Relaxed point defects in BiScO4 (Cmmm)

Each is one defect in a periodic cell, named by the atoms that it adds and removes. Nearby atoms may have rearranged, and its site needn't be the most stable one. Unless it was free, the lattice is the bulk crystal's, which may come from another functional.

One O vacancy (Bi12O47Sc12, charge +2), loosely relaxed in r2SCAN:
71
Lattice="6.9916 -6.735 0 6.9916 6.735 0 0 0 9.8472" pbc="T T T"
O 4.898 -3.407 1.615
O 9.087 -3.409 1.617
O 5.644 -0.085 1.649
O 8.342 -0.082 1.65
Sc 3.525 0.002 1.632
Sc 10.461 0.002 1.632
O 12.64 0.146 1.564
O 1.345 0.159 1.565
O 4.865 3.357 1.643
O 9.119 3.352 1.643
Sc 6.992 3.283 1.656
Sc 6.993 -3.178 1.789
O 6.988 -4.638 3.249
O 6.996 4.718 3.216
Bi 6.993 -6.692 3.278
O 3.475 -1.312 3.261
O 10.507 -1.313 3.261
Bi 6.992 0.046 3.306
O 3.491 1.284 3.274
O 10.498 1.285 3.274
O 6.991 2.096 3.319
Bi 3.495 3.352 3.282
Bi 10.488 3.352 3.28
O 6.993 -2.027 3.364
O 4.869 -3.378 4.922
Sc 6.992 -3.411 4.921
O 9.115 -3.381 4.922
O 1.36 0.038 4.922
Sc 3.491 -0.022 4.921
O 5.616 0.018 4.92
O 8.369 0.021 4.919
Sc 10.494 -0.022 4.921
O 12.625 0.032 4.922
O 4.87 3.379 4.921
O 9.116 3.376 4.922
Sc 6.993 3.451 4.92
O 6.993 -2.027 6.477
Bi 6.993 0.046 6.534
O 6.991 2.095 6.526
Bi 6.994 -6.694 6.566
O 6.989 -4.639 6.595
O 3.476 -1.312 6.583
O 10.507 -1.312 6.583
O 3.493 1.285 6.566
O 10.497 1.285 6.566
Bi 3.495 3.352 6.562
Bi 10.488 3.353 6.563
O 6.994 4.717 6.621
Sc 6.993 -3.18 8.053
O 4.899 -3.408 8.227
O 9.086 -3.41 8.225
O 5.645 -0.087 8.192
O 8.34 -0.084 8.192
Sc 3.526 0.002 8.209
Sc 10.459 0.002 8.209
Sc 6.993 3.284 8.186
O 4.866 3.359 8.199
O 9.119 3.353 8.199
O 12.639 0.145 8.278
O 1.346 0.153 8.277
O 6.994 -2.174 9.843
O 3.458 -1.307 9.846
O 10.521 -1.307 9.846
Bi 6.993 -0.06 9.846
O 3.558 1.297 9.842
O 10.432 1.297 9.843
O 6.991 1.997 9.845
Bi 3.503 3.36 9.843
Bi 10.478 3.361 9.844
O 6.999 4.529 9.844
Bi 6.996 6.514 9.843

One O vacancy (Bi12O47Sc12, charge +1, atomic moments summing to 0.9 μB), loosely relaxed in r2SCAN:
71
Lattice="6.9916 -6.735 0 6.9916 6.735 0 0 0 9.8472" pbc="T T T"
O 4.902 -3.426 1.622
O 9.084 -3.427 1.622
O 5.642 -0.083 1.643
O 8.343 -0.081 1.643
Sc 3.506 -0.006 1.643
Sc 10.479 -0.006 1.644
O 4.858 3.371 1.637
Sc 6.993 3.364 1.634
O 9.127 3.368 1.638
O 1.395 0.056 1.687
O 12.59 0.053 1.687
Sc 6.993 -3.174 1.793
O 6.992 -4.632 3.246
Bi 6.993 -6.712 3.283
O 3.526 -1.321 3.276
O 10.457 -1.321 3.276
Bi 6.991 0.057 3.301
O 3.54 1.287 3.281
O 10.447 1.287 3.282
O 6.991 2.102 3.28
Bi 3.5 3.349 3.283
Bi 10.486 3.35 3.283
O 6.994 4.689 3.261
O 6.994 -2.018 3.368
O 4.87 -3.41 4.921
Sc 6.992 -3.422 4.921
O 9.115 -3.412 4.921
O 1.368 0.044 4.921
Sc 3.497 -0.021 4.921
O 5.622 0.04 4.921
O 8.363 0.043 4.921
Sc 10.488 -0.021 4.921
O 12.617 0.041 4.921
O 4.867 3.39 4.921
Sc 6.992 3.427 4.921
O 9.118 3.388 4.921
O 6.994 -2.018 6.473
Bi 6.991 0.057 6.542
Bi 6.993 -6.713 6.559
O 6.991 -4.632 6.597
O 3.526 -1.321 6.568
O 10.457 -1.321 6.568
O 3.541 1.287 6.558
O 10.446 1.287 6.558
O 6.991 2.102 6.563
Bi 3.501 3.35 6.559
Bi 10.486 3.351 6.559
O 6.994 4.689 6.579
Sc 6.992 -3.175 8.048
O 4.902 -3.427 8.22
O 9.083 -3.427 8.22
O 5.641 -0.084 8.198
O 8.343 -0.082 8.198
Sc 3.506 -0.006 8.198
Sc 10.479 -0.006 8.198
O 1.395 0.053 8.155
O 12.59 0.05 8.155
O 4.858 3.372 8.205
Sc 6.993 3.365 8.208
O 9.127 3.37 8.205
O 6.994 -2.167 9.843
O 3.499 -1.31 9.846
O 10.484 -1.31 9.846
Bi 6.991 -0.034 9.843
O 3.519 1.293 9.843
O 10.467 1.294 9.843
O 6.992 2.031 9.846
Bi 3.497 3.36 9.844
Bi 10.488 3.361 9.845
O 6.994 4.64 9.845
Bi 6.993 6.685 9.845

One Sc vacancy (Bi12O48Sc11, charge -3), loosely relaxed in r2SCAN:
71
Lattice="6.9916 -6.735 0 6.9916 6.735 0 0 0 9.8472" pbc="T T T"
Bi 0.049 0 0.019
Bi 6.945 -0.002 0.028
O 4.876 -3.435 1.64
Sc 6.992 -3.368 1.639
O 9.106 -3.302 1.638
O 1.357 0 1.638
O 5.633 -0.002 1.639
O 8.383 0 1.64
Sc 10.489 -0.002 1.639
O 12.598 -0.003 1.638
O 9.109 3.297 1.639
O 4.879 3.434 1.638
Sc 6.994 3.365 1.639
O 6.999 -4.66 3.29
Bi 3.495 -3.363 3.286
O 6.985 -2.078 3.287
O 10.489 -1.303 3.284
Bi 0.05 -0.001 3.256
Bi 6.944 -0.002 3.252
O 10.491 1.298 3.281
O 6.983 2.075 3.29
Bi 3.495 3.357 3.279
O 7.002 4.657 3.287
O 3.493 -1.378 3.414
O 3.498 1.374 3.412
O 4.885 -3.46 4.948
Sc 6.994 -3.369 4.92
O 9.103 -3.276 4.948
O 1.358 0.001 4.938
Sc 3.497 -0.002 4.85
O 5.636 -0.003 4.936
O 8.353 0 4.9
Sc 10.488 -0.002 4.919
O 12.624 -0.003 4.902
O 9.1 3.271 4.949
Sc 6.992 3.366 4.92
O 4.882 3.461 4.948
O 7.024 -4.673 6.562
Bi 3.496 -3.367 6.561
O 6.962 -2.064 6.56
O 3.497 -1.304 6.57
O 10.487 -1.286 6.562
Bi 7.003 -0.001 6.561
Bi 13.975 -0.001 6.564
O 3.499 1.3 6.567
O 10.49 1.283 6.56
O 6.958 2.062 6.563
Bi 3.495 3.363 6.565
O 7.025 4.671 6.56
O 4.884 -3.462 8.175
Sc 6.993 -3.369 8.202
O 9.101 -3.275 8.177
O 1.36 -0.001 8.187
O 5.638 -0.003 8.189
O 8.351 0 8.223
Sc 10.488 -0.001 8.202
O 12.622 -0.002 8.222
O 9.101 3.27 8.175
Sc 6.993 3.368 8.202
O 4.884 3.461 8.178
Sc 3.498 -0.002 8.286
O 3.496 -1.377 9.726
O 3.497 1.375 9.722
O 6.999 -4.659 9.837
Bi 3.496 -3.361 9.841
O 6.985 -2.078 9.834
O 10.488 -1.301 9.842
O 10.49 1.3 9.84
O 6.984 2.075 9.836
Bi 3.494 3.361 9.843
O 7.002 4.657 9.835

One Sc vacancy (Bi12O48Sc11, charge -2, atomic moments summing to 0.8 μB), loosely relaxed in r2SCAN:
71
Lattice="6.9916 -6.735 0 6.9916 6.735 0 0 0 9.8472" pbc="T T T"
Bi 0.04 -0.002 0.031
Bi 6.953 -0.002 0.019
Bi 10.487 3.364 0.002
O 4.877 -3.427 1.638
Sc 6.993 -3.37 1.639
O 9.111 -3.31 1.639
O 1.37 0 1.641
O 5.633 -0.001 1.638
O 8.379 -0.001 1.638
Sc 10.488 -0.001 1.638
O 12.593 -0.002 1.64
O 9.108 3.305 1.639
O 4.873 3.426 1.639
Sc 6.991 3.366 1.639
O 6.997 -4.661 3.288
Bi 10.488 -3.366 3.283
O 6.988 -2.076 3.285
O 10.487 -1.3 3.283
Bi 0.04 -0.002 3.251
Bi 6.954 -0.002 3.257
O 10.489 1.296 3.283
O 6.987 2.073 3.288
Bi 10.488 3.361 3.274
O 6.998 4.659 3.285
O 3.495 -1.372 3.401
O 3.498 1.367 3.398
O 4.878 -3.447 4.941
Sc 6.992 -3.369 4.918
O 9.103 -3.288 4.941
O 1.365 0.001 4.928
Sc 3.497 -0.001 4.867
O 5.629 -0.001 4.931
O 8.352 -0.001 4.905
Sc 10.489 -0.004 4.922
O 12.625 -0.003 4.902
O 9.106 3.286 4.941
O 4.882 3.449 4.941
Sc 6.993 3.367 4.918
O 7.023 -4.673 6.562
Bi 3.496 -3.364 6.565
O 6.959 -2.064 6.56
O 3.495 -1.304 6.572
O 10.489 -1.292 6.563
Bi 6.999 -0.001 6.563
Bi 13.978 -0.001 6.558
O 3.497 1.301 6.568
O 10.491 1.289 6.557
O 6.959 2.062 6.562
Bi 3.497 3.361 6.558
O 7.027 4.671 6.56
O 4.879 -3.45 8.185
Sc 6.992 -3.368 8.203
O 9.105 -3.29 8.18
O 1.361 -0.002 8.197
O 5.627 -0.003 8.195
O 8.353 0 8.218
Sc 10.49 0.001 8.198
O 12.628 -0.002 8.22
O 9.106 3.283 8.185
O 4.88 3.447 8.181
Sc 6.994 3.366 8.203
Sc 3.496 -0.002 8.272
O 3.495 -1.368 9.747
O 3.497 1.369 9.74
O 6.997 -4.662 9.837
Bi 10.488 -3.364 9.844
O 6.989 -2.077 9.836
O 10.488 -1.299 9.84
O 10.489 1.298 9.839
O 6.986 2.073 9.838
O 6.998 4.658 9.835

One Bi vacancy (Bi11O48Sc12, charge -5), loosely relaxed in r2SCAN:
71
Lattice="6.9916 -6.735 0 6.9916 6.735 0 0 0 9.8472" pbc="T T T"
O 3.57 -1.313 -0.001
O 10.414 -1.314 0
O 6.993 2.043 -0.001
O 6.997 4.553 0
Sc 6.995 -3.488 1.576
O 4.853 -3.405 1.647
O 9.136 -3.409 1.648
Sc 3.415 0 1.647
Sc 10.574 0 1.648
O 4.853 3.41 1.648
O 9.136 3.406 1.648
Sc 6.995 3.486 1.577
O 5.614 -0.001 1.659
O 8.375 0.002 1.659
O 1.508 0 1.861
O 12.48 -0.011 1.862
Bi 0.001 -0.002 3.206
O 6.99 -4.636 3.319
Bi 3.499 -3.368 3.28
O 6.996 -2.063 3.277
O 3.606 -1.318 3.316
O 10.375 -1.318 3.317
Bi 6.993 0 3.279
O 3.608 1.318 3.312
O 10.385 1.318 3.313
O 6.992 2.063 3.28
Bi 3.499 3.368 3.282
O 6.998 4.635 3.319
O 4.863 -3.424 4.923
Sc 6.994 -3.366 4.922
O 9.125 -3.43 4.922
O 1.369 0.002 4.921
Sc 3.454 0.001 4.923
O 5.616 -0.003 4.923
O 8.371 0.003 4.923
Sc 10.534 -0.001 4.923
O 12.619 -0.003 4.923
O 4.863 3.43 4.923
Sc 6.995 3.366 4.924
O 9.126 3.424 4.922
O 6.991 -4.635 6.526
O 3.603 -1.318 6.532
O 10.38 -1.318 6.532
O 3.612 1.319 6.528
O 10.381 1.318 6.529
O 6.997 4.636 6.527
Bi 3.498 -3.367 6.565
O 6.996 -2.063 6.565
Bi 0.003 0 6.639
Bi 6.993 0 6.566
O 6.992 2.063 6.568
Bi 3.499 3.367 6.563
O 1.508 0.01 7.983
O 12.481 0.001 7.984
O 4.853 -3.406 8.197
O 9.136 -3.41 8.196
Sc 3.415 0 8.197
O 5.613 -0.003 8.186
O 8.375 0.001 8.186
Sc 10.574 0 8.198
O 4.853 3.409 8.197
O 9.135 3.406 8.197
Sc 6.995 -3.487 8.268
Sc 6.994 3.488 8.269
O 6.993 -4.553 9.845
Bi 3.499 -3.366 9.845
O 6.996 -2.043 9.845
Bi 6.993 0 9.845
O 3.574 1.314 9.844
O 10.418 1.315 9.845
Bi 3.499 3.366 9.846

One Bi vacancy (Bi11O48Sc12, charge -4, atomic moments summing to 0.9 μB), loosely relaxed in r2SCAN:
71
Lattice="6.9916 -6.735 0 6.9916 6.735 0 0 0 9.8472" pbc="T T T"
O 3.563 -1.314 -0.001
O 10.422 -1.315 -0.001
O 6.994 2.072 0.001
Bi 3.499 3.366 -0.001
O 6.998 4.553 0.001
Sc 6.996 -3.458 1.628
O 4.858 -3.399 1.649
O 9.132 -3.402 1.65
Sc 3.417 0 1.646
Sc 10.571 -0.002 1.646
O 9.132 3.398 1.649
Sc 6.995 3.458 1.631
O 5.616 -0.001 1.65
O 8.371 0.001 1.651
O 4.858 3.402 1.65
O 1.487 0.002 1.832
O 12.5 -0.013 1.831
Bi 0.002 -0.002 3.202
O 6.99 -4.635 3.317
Bi 3.497 -3.365 3.287
O 6.996 -2.059 3.28
O 3.592 -1.316 3.31
O 10.387 -1.317 3.312
Bi 6.993 0 3.28
O 3.596 1.317 3.307
O 10.399 1.317 3.307
O 6.992 2.059 3.283
Bi 3.499 3.368 3.288
O 6.998 4.634 3.32
O 4.866 -3.415 4.922
Sc 6.994 -3.362 4.922
O 9.122 -3.422 4.922
O 1.36 0.003 4.922
Sc 3.451 0 4.922
O 5.617 -0.003 4.923
O 8.37 0.003 4.923
Sc 10.536 0 4.923
O 12.627 -0.002 4.922
O 4.867 3.422 4.923
Sc 6.996 3.363 4.924
O 9.123 3.416 4.924
O 6.99 -4.633 6.525
O 3.589 -1.316 6.538
O 10.392 -1.317 6.538
O 3.601 1.316 6.533
O 10.395 1.316 6.534
O 6.998 4.636 6.528
Bi 3.498 -3.369 6.558
O 6.996 -2.058 6.562
Bi 0.002 0.002 6.641
Bi 6.993 0.001 6.565
O 6.992 2.059 6.565
Bi 3.499 3.366 6.556
O 1.487 0.014 8.012
O 12.501 -0.001 8.013
Sc 6.996 -3.457 8.213
O 4.858 -3.398 8.196
O 9.132 -3.403 8.195
Sc 3.417 0.001 8.198
O 5.617 -0.001 8.195
O 8.371 0 8.194
Sc 10.571 0 8.199
O 4.857 3.402 8.196
O 9.131 3.4 8.196
Sc 6.994 3.459 8.218
O 6.99 -4.552 9.844
Bi 3.498 -3.367 9.845
O 6.995 -2.073 9.844
Bi 6.994 0 9.846
O 3.566 1.314 9.845
O 10.426 1.315 9.846

One interstitial O atom (Bi12O49Sc12, charge -2), loosely relaxed in r2SCAN:
73
Lattice="6.9916 -6.735 0 6.9916 6.735 0 0 0 9.8472" pbc="T T T"
O 7.716 -4.563 0
O 3.411 -1.265 0
O 10.5 -1.264 0
O 6.982 4.464 0.003
Bi 6.97 6.595 -0.001
Sc 6.963 -3.403 1.622
O 5.588 -0.019 1.643
O 8.349 -0.007 1.645
O 4.84 3.377 1.639
O 9.093 3.362 1.643
O 4.809 -3.228 1.674
O 9.123 -3.246 1.677
Sc 3.452 0.02 1.661
Sc 10.483 0.026 1.66
Sc 6.967 3.325 1.652
O 1.399 -0.065 1.789
O 12.536 -0.071 1.784
O 6.957 -4.668 3.268
Bi 3.459 -3.326 3.286
Bi 10.474 -3.326 3.288
O 6.973 -2.094 3.283
O 3.482 -1.266 3.32
O 10.441 -1.266 3.317
Bi 6.968 -0.038 3.275
O 3.507 1.344 3.281
O 10.444 1.344 3.283
O 6.96 2.017 3.293
O 6.97 4.603 3.305
Bi 6.966 6.701 3.294
O 4.837 -3.364 4.92
Sc 6.97 -3.41 4.92
O 9.1 -3.377 4.922
O 1.354 0.012 4.923
Sc 3.468 0.049 4.921
O 5.598 -0.029 4.923
O 8.337 -0.017 4.924
Sc 10.466 0.047 4.921
O 12.578 -0.002 4.922
Sc 6.97 3.334 4.923
O 4.85 3.396 4.921
O 9.089 3.382 4.922
O 3.483 -1.266 6.525
O 10.44 -1.267 6.527
O 6.971 4.604 6.544
O 6.955 -4.665 6.57
Bi 3.461 -3.326 6.556
Bi 10.475 -3.327 6.554
O 6.97 -2.093 6.559
Bi 6.967 -0.038 6.572
O 3.507 1.344 6.561
O 10.446 1.344 6.56
O 6.959 2.017 6.552
Bi 6.965 6.704 6.551
O 1.398 -0.054 8.057
O 12.536 -0.07 8.06
Sc 6.967 -3.4 8.218
O 4.807 -3.224 8.169
O 9.123 -3.243 8.164
Sc 3.452 0.02 8.182
O 5.586 -0.022 8.2
O 8.35 -0.01 8.197
Sc 10.484 0.023 8.182
Sc 6.967 3.33 8.195
O 4.84 3.379 8.203
O 9.093 3.366 8.199
O 6.209 -4.555 9.833
Bi 3.471 -3.328 9.846
Bi 10.453 -3.331 9.845
O 6.977 -2.048 9.845
Bi 6.971 -0.023 9.843
O 3.445 1.335 9.844
O 10.492 1.337 9.843
O 6.961 2.003 9.845

One interstitial O atom (Bi12O49Sc12, charge -1, atomic moments summing to 0.9 μB), loosely relaxed in r2SCAN:
73
Lattice="6.9916 -6.735 0 6.9916 6.735 0 0 0 9.8472" pbc="T T T"
O 7.719 -4.614 0
O 3.425 -1.261 0
O 10.497 -1.262 0
O 6.975 4.521 0
Sc 6.964 -3.401 1.619
O 5.589 -0.014 1.643
O 8.346 -0.005 1.645
O 4.844 3.371 1.638
O 9.09 3.362 1.64
O 4.811 -3.232 1.671
O 9.121 -3.24 1.673
O 1.362 -0.069 1.707
O 12.574 -0.071 1.704
Sc 3.464 0.025 1.651
Sc 10.472 0.027 1.651
Sc 6.968 3.319 1.651
O 6.961 -4.68 3.263
Bi 3.459 -3.323 3.284
Bi 10.475 -3.324 3.285
O 6.97 -2.097 3.278
O 3.448 -1.261 3.307
O 10.48 -1.26 3.306
Bi 6.965 -0.039 3.28
O 3.474 1.342 3.274
O 10.469 1.342 3.275
O 6.964 2.022 3.291
O 6.97 4.615 3.296
Bi 6.969 6.699 3.291
Sc 6.967 -3.404 4.921
O 9.098 -3.354 4.922
O 4.835 -3.346 4.921
O 1.347 0.008 4.922
Sc 3.467 0.05 4.921
O 5.593 -0.027 4.922
O 8.342 -0.021 4.922
Sc 10.47 0.049 4.921
O 12.588 -0.001 4.922
Sc 6.968 3.334 4.923
O 4.847 3.379 4.922
O 9.088 3.368 4.922
O 3.448 -1.261 6.537
O 10.478 -1.261 6.538
O 6.971 4.616 6.549
O 6.96 -4.68 6.579
Bi 3.46 -3.323 6.56
Bi 10.476 -3.325 6.559
O 6.968 -2.097 6.563
Bi 6.964 -0.038 6.564
O 3.473 1.342 6.568
O 10.472 1.342 6.568
O 6.963 2.022 6.553
Bi 6.968 6.699 6.554
O 1.361 -0.064 8.138
O 12.573 -0.074 8.14
Sc 6.966 -3.399 8.223
O 4.811 -3.226 8.172
O 9.12 -3.237 8.17
Sc 3.463 0.024 8.192
O 5.588 -0.014 8.2
O 8.346 -0.008 8.197
Sc 10.471 0.025 8.192
Sc 6.968 3.32 8.193
O 4.845 3.372 8.205
O 9.09 3.364 8.203
O 6.206 -4.603 9.837
Bi 3.471 -3.325 9.845
Bi 10.459 -3.327 9.844
O 6.972 -2.058 9.845
Bi 6.968 -0.023 9.844
O 3.444 1.336 9.844
O 10.491 1.337 9.843
O 6.964 2.015 9.846
Bi 6.971 6.599 9.846

One interstitial Sc atom (Bi12O48Sc13, charge +3), loosely relaxed in r2SCAN:
73
Lattice="6.9916 -6.735 0 6.9916 6.735 0 0 0 9.8472" pbc="T T T"
Sc 5.245 -5.052 0.017
O 7.218 -4.664 0.013
Bi 10.432 -3.414 0.009
O 7.036 -2.021 0.008
O 10.444 -1.348 0.012
O 3.226 -1.225 0.01
Bi 0.472 -0.123 0.01
Bi 7.049 0.044 0.009
O 3.391 1.27 0.008
O 10.263 1.295 0.008
O 7.098 2.096 0.012
Bi 10.019 3.489 0.011
O 7.26 4.592 0.007
O 4.804 -3.512 1.432
O 12.675 0.142 1.432
O 5.651 0.043 1.617
O 4.838 3.32 1.616
O 9.139 -3.34 1.706
Sc 7.094 -3.215 1.7
Sc 10.387 -0.153 1.7
Sc 3.587 0.016 1.7
O 8.341 -0.03 1.706
Sc 6.902 3.351 1.699
O 1.453 0.022 1.807
O 9.036 3.347 1.806
O 6.927 -4.615 3.242
O 10.551 1.247 3.24
Bi 3.582 -3.434 3.295
O 6.941 -2.025 3.32
O 3.622 -1.375 3.255
O 10.54 -1.344 3.322
Bi 6.942 0.047 3.322
Bi 13.897 0.065 3.294
O 3.521 1.256 3.328
O 6.97 2.109 3.329
Bi 3.547 3.319 3.32
O 6.867 4.742 3.253
O 4.926 -3.458 4.933
Sc 7.034 -3.356 4.933
O 9.143 -3.395 4.935
Sc 3.435 -0.089 4.933
O 1.298 0.005 4.933
O 5.578 0.018 4.934
O 8.339 0.027 4.934
Sc 10.447 -0.013 4.933
O 12.554 0.09 4.933
O 4.91 3.348 4.934
O 9.19 3.362 4.935
Sc 7.054 3.455 4.932
O 6.94 -2.026 6.547
O 10.542 -1.343 6.549
Bi 6.943 0.048 6.547
O 3.519 1.257 6.536
O 6.968 2.11 6.537
Bi 3.547 3.318 6.549
O 6.925 -4.615 6.627
Bi 3.584 -3.435 6.573
O 3.623 -1.376 6.615
Bi 13.896 0.065 6.573
O 10.557 1.246 6.625
O 6.867 4.741 6.611
O 1.452 0.021 8.061
O 9.038 3.342 8.062
O 9.138 -3.34 8.162
Sc 7.093 -3.218 8.168
Sc 10.388 -0.151 8.169
Sc 3.587 0.018 8.166
O 8.342 -0.029 8.161
Sc 6.903 3.348 8.165
O 5.65 0.045 8.251
O 4.84 3.322 8.252
O 4.804 -3.512 8.439
O 12.677 0.144 8.439

One interstitial Sc atom (Bi12O48Sc13, charge +2, atomic moments summing to 0.9 μB), loosely relaxed in r2SCAN:
73
Lattice="6.9916 -6.735 0 6.9916 6.735 0 0 0 9.8472" pbc="T T T"
Sc 5.246 -5.053 0.012
O 7.204 -4.628 0.01
Bi 10.419 -3.412 0.01
O 7.039 -2.015 0.009
O 10.441 -1.353 0.012
O 3.205 -1.195 0.008
Bi 0.521 -0.123 0.01
Bi 7.061 0.042 0.01
O 3.373 1.275 0.009
O 10.276 1.26 0.01
O 7.116 2.09 0.011
Bi 9.97 3.489 0.01
O 7.282 4.561 0.011
O 4.813 -3.516 1.444
O 12.667 0.147 1.445
O 5.651 0.048 1.612
O 4.839 3.317 1.611
O 9.135 -3.334 1.713
Sc 7.084 -3.223 1.699
Sc 10.396 -0.145 1.699
Sc 3.584 0.011 1.705
O 8.345 -0.036 1.713
Sc 6.905 3.356 1.707
O 1.467 0.016 1.86
O 9.023 3.348 1.858
O 6.931 -4.606 3.25
Bi 3.594 -3.434 3.293
O 6.932 -2.023 3.32
O 3.64 -1.366 3.262
O 10.546 -1.346 3.321
Bi 6.939 0.046 3.323
Bi 13.887 0.066 3.293
O 10.549 1.237 3.25
O 3.53 1.262 3.331
O 6.964 2.104 3.332
Bi 3.549 3.32 3.32
O 6.846 4.732 3.264
O 4.938 -3.462 4.933
Sc 7.043 -3.356 4.934
O 9.148 -3.388 4.933
Sc 3.423 -0.09 4.931
O 1.289 -0.001 4.934
O 5.572 0.022 4.935
O 8.333 0.019 4.936
Sc 10.438 -0.013 4.934
O 12.543 0.093 4.934
O 4.917 3.344 4.933
O 9.2 3.367 4.934
Sc 7.066 3.456 4.933
O 6.935 -2.023 6.548
O 10.549 -1.346 6.548
Bi 6.938 0.045 6.548
O 3.526 1.261 6.533
O 6.959 2.104 6.535
Bi 3.55 3.32 6.548
O 6.93 -4.606 6.617
Bi 3.596 -3.433 6.575
O 3.643 -1.365 6.603
Bi 13.886 0.065 6.576
O 10.549 1.237 6.617
O 6.85 4.731 6.604
O 1.467 0.018 8.007
O 9.023 3.35 8.009
O 9.135 -3.334 8.155
Sc 7.084 -3.224 8.168
Sc 10.396 -0.146 8.168
Sc 3.585 0.011 8.16
O 8.346 -0.034 8.155
Sc 6.904 3.355 8.162
O 5.65 0.05 8.257
O 4.839 3.317 8.257
O 4.812 -3.516 8.426
O 12.667 0.147 8.425

One interstitial Bi atom (Bi13O48Sc12, charge +5), loosely relaxed in r2SCAN:
73
Lattice="6.9916 -6.735 0 6.9916 6.735 0 0 0 9.8472" pbc="T T T"
O 3.355 -1.336 0.014
O 7.086 4.553 0.018
O 7.236 -2.126 0.191
O 10.265 -1.363 0.191
Bi 6.806 -3.701 1.638
O 9.096 -3.691 1.642
O 4.76 -3.523 1.638
Sc 8.841 -1.659 1.643
O 5.548 -0.275 1.64
Sc 3.426 -0.039 1.642
O 12.704 -0.008 1.638
O 1.337 0.119 1.64
O 8.229 0.243 1.643
Sc 10.761 0.357 1.642
O 9.116 3.189 1.64
Sc 7.015 3.266 1.643
O 4.863 3.421 1.642
O 7.233 -2.124 3.082
O 10.268 -1.361 3.09
O 3.357 -1.336 3.27
Bi 6.78 0.055 3.325
O 3.687 1.198 3.308
O 6.714 2.072 3.325
Bi 3.647 3.23 3.347
O 7.09 4.553 3.263
Bi 7.039 6.571 3.317
O 6.864 -4.78 3.366
O 10.531 1.308 3.371
Bi 10.369 3.366 3.356
O 9.126 -3.487 4.845
O 8.286 -0.018 4.828
O 4.874 -3.317 4.882
Sc 10.436 -0.078 4.922
O 12.578 -0.136 4.872
Sc 6.999 -3.371 4.968
O 5.58 -0.302 4.977
Sc 3.446 -0.075 4.972
O 1.331 0.054 4.955
O 9.086 3.24 4.993
Sc 6.986 3.333 4.981
O 4.859 3.542 4.992
O 6.897 -4.68 6.563
Bi 10.399 -3.399 6.561
O 7.163 -2.121 6.561
O 3.412 -1.383 6.566
O 10.272 -1.338 6.568
Bi 7.028 -0.06 6.556
Bi 13.887 -0.024 6.566
O 10.535 1.21 6.563
O 3.56 1.278 6.564
O 6.865 1.982 6.567
Bi 10.543 3.287 6.565
O 7.016 4.656 6.566
O 5.586 -0.299 8.149
O 9.085 3.24 8.135
O 4.856 3.539 8.138
Sc 7 -3.371 8.155
O 4.875 -3.317 8.247
Sc 3.45 -0.075 8.158
Sc 10.437 -0.077 8.21
O 1.334 0.052 8.172
Sc 6.985 3.333 8.153
O 9.127 -3.49 8.28
O 12.576 -0.13 8.258
O 8.282 -0.017 8.294
O 6.876 -4.781 9.759
Bi 6.783 0.054 9.808
O 3.686 1.199 9.82
O 10.526 1.308 9.758
O 6.714 2.071 9.81
Bi 3.645 3.23 9.785
Bi 10.368 3.366 9.77
Bi 7.042 6.57 9.807

One interstitial Bi atom (Bi13O48Sc12, charge +3), loosely relaxed in r2SCAN:
73
Lattice="6.9916 -6.735 0 6.9916 6.735 0 0 0 9.8472" pbc="T T T"
O 3.341 -1.327 0.012
O 7.037 4.559 0.032
O 7.22 -2.044 0.127
O 10.24 -1.369 0.205
Bi 6.736 -3.905 1.632
O 9.246 -3.701 1.64
O 4.661 -3.415 1.641
Sc 8.696 -1.743 1.638
O 5.564 -0.153 1.642
Sc 3.441 -0.032 1.642
O 1.336 0.099 1.638
O 8.279 0.228 1.64
O 12.711 0.166 1.641
Sc 10.698 0.27 1.643
Sc 7.001 3.247 1.643
O 9.054 3.209 1.64
O 4.913 3.435 1.641
O 10.237 -1.367 3.08
O 7.225 -2.043 3.153
O 3.335 -1.325 3.273
Bi 6.823 0.043 3.339
O 3.676 1.201 3.324
O 6.752 2.067 3.339
Bi 3.659 3.242 3.332
Bi 10.342 3.367 3.339
O 7.043 4.557 3.254
Bi 7.047 6.571 3.348
O 10.519 1.3 3.351
O 6.955 -4.863 3.56
O 9.141 -3.467 4.85
Sc 7.002 -3.354 4.947
O 4.865 -3.319 4.862
O 12.556 -0.2 4.893
Sc 10.435 -0.075 4.917
O 8.312 0.065 4.88
O 5.584 -0.232 4.988
O 1.349 -0.086 5
Sc 3.453 -0.076 4.971
Sc 6.985 3.339 4.989
O 9.086 3.253 5.001
O 4.861 3.514 4.994
O 6.911 -4.675 6.563
Bi 10.396 -3.396 6.567
O 7.155 -2.102 6.555
O 3.471 -1.388 6.564
O 10.282 -1.334 6.565
Bi 7.026 -0.04 6.562
Bi 13.876 -0.024 6.566
O 10.57 1.218 6.567
O 3.528 1.279 6.568
O 6.855 2.007 6.571
Bi 10.561 3.289 6.562
O 6.983 4.642 6.563
O 5.584 -0.24 8.136
O 1.349 -0.094 8.133
Sc 6.986 3.345 8.147
O 9.087 3.254 8.129
O 4.863 3.515 8.137
Sc 7.002 -3.355 8.167
O 12.555 -0.206 8.238
Sc 3.452 -0.078 8.16
Sc 10.435 -0.077 8.216
O 8.31 0.054 8.247
O 9.139 -3.46 8.28
O 4.864 -3.314 8.262
O 6.944 -4.864 9.552
Bi 6.818 0.043 9.789
O 3.676 1.2 9.803
O 10.52 1.299 9.777
O 6.753 2.067 9.794
Bi 3.661 3.24 9.795
Bi 10.345 3.366 9.789
Bi 7.046 6.571 9.781
